Relaxed surfaces of In5Te2Pb2 (P4/nmm)

Miller indices refer to the conventional cell with roughly a = 4.6 Å, c = 26.1 Å. A slab's termination, or an adsorbate's site, needn't be the most stable one. Unless it was free, the lattice is the bulk crystal's, which may come from another functional.

A (001) slab (10 In, 4 Pb and 4 Te atoms), relaxed in r2SCAN+rVV10 with the first 10 atoms held:
18
Lattice="4.5605 0 0 0 4.5605 0 0 0 37.2538" pbc="T T F"
In 2.28 0 12.103
In 0 2.28 12.338
In 0 0 14.662
In 2.28 2.28 14.662
In 2.28 0 16.895
In 0 2.28 17.231
Pb 2.28 0 20.17
Te 0 2.28 20.316
Te 2.28 0 23.424
Pb 0 2.28 23.539
In 2.28 0 7.257
In 0 2.28 7.347
In 0 0 9.757
In 2.28 2.28 9.757
Pb 2.28 0 26.846
Te 0 2.28 26.791
Pb 0 2.28 29.851
Te 2.28 0 29.973

A (001) slab (10 In, 4 Pb and 4 Te atoms), relaxed in r2SCAN+rVV10:
18
Lattice="4.5605 0 0 0 4.5605 0 0 0 37.0577" pbc="T T F"
Pb 2.28 0 7.262
Te 0 2.28 7.254
Te 2.28 0 10.315
Pb 0 2.28 10.344
In 2.28 0 13.504
In 0 2.28 13.738
In 0 0 16.068
In 2.28 2.28 16.068
In 2.28 0 18.423
In 0 2.28 18.634
In 0 0 20.99
In 2.28 2.28 20.99
In 2.28 0 23.32
In 0 2.28 23.553
Pb 2.28 0 26.714
Te 0 2.28 26.743
Te 2.28 0 29.804
Pb 0 2.28 29.796

A (110) slab (40 In, 16 Pb and 16 Te atoms), relaxed in r2SCAN+rVV10:
72
Lattice="6.4496 0 0 0 25.7727 0 0 0 27.3191" pbc="T T F"
In 3.23 22.996 7.451
In 6.445 22.996 7.451
Te 4.837 17.548 8.596
Te 1.612 14.372 8.724
Te 4.837 11.061 8.808
In 1.612 25.488 8.828
Te 1.612 7.88 8.895
Pb 4.837 14.309 8.947
Pb 1.612 17.649 8.924
In 4.837 25.383 8.853
Pb 1.612 11.156 9.044
In 4.837 20.576 8.965
In 1.612 20.871 9.131
In 1.612 4.833 9.177
Pb 4.837 7.859 9.195
In 4.837 4.559 9.396
In 0.032 2.118 10.207
In 3.193 2.118 10.207
In 0.002 23.199 10.672
In 3.223 23.199 10.672
Pb 4.837 17.748 11.678
Pb 1.612 14.345 11.823
Pb 4.837 11.261 11.906
Te 1.612 17.543 11.944
In 4.837 0 12.031
Pb 1.612 7.818 11.973
Te 4.837 14.509 11.985
Te 1.612 11.103 12.083
In 4.837 20.981 12.077
In 1.612 25.586 12.08
In 1.612 4.538 12.196
Te 4.837 8.073 12.215
In 1.612 20.625 12.189
In 4.837 4.98 12.318
In 3.255 2.325 13.505
In 6.419 2.325 13.505
In 3.255 23.448 13.814
In 6.419 23.448 13.814
In 4.837 20.792 15.001
In 1.612 5.148 15.13
Te 4.837 17.7 15.104
In 1.612 21.235 15.123
In 1.612 0.187 15.239
In 4.837 4.792 15.242
Te 1.612 14.67 15.236
In 4.837 0 15.288
Te 4.837 11.264 15.334
Pb 1.612 17.954 15.347
Te 1.612 8.23 15.375
Pb 4.837 14.512 15.413
Pb 1.612 11.428 15.496
Pb 4.837 8.024 15.641
In 0.002 2.573 16.648
In 3.223 2.573 16.648
In 0.032 23.655 17.112
In 3.193 23.655 17.112
In 4.837 21.213 17.923
Pb 4.837 17.913 18.124
In 1.612 20.939 18.142
In 1.612 4.902 18.188
Pb 1.612 14.616 18.275
In 4.837 5.196 18.354
Pb 1.612 8.123 18.395
Pb 4.837 11.464 18.372
Te 1.612 17.893 18.424
In 1.612 0.284 18.491
In 4.837 0.39 18.466
Te 4.837 14.712 18.511
Te 1.612 11.401 18.595
Te 4.837 8.224 18.723
In 3.23 2.776 19.868
In 6.445 2.776 19.868
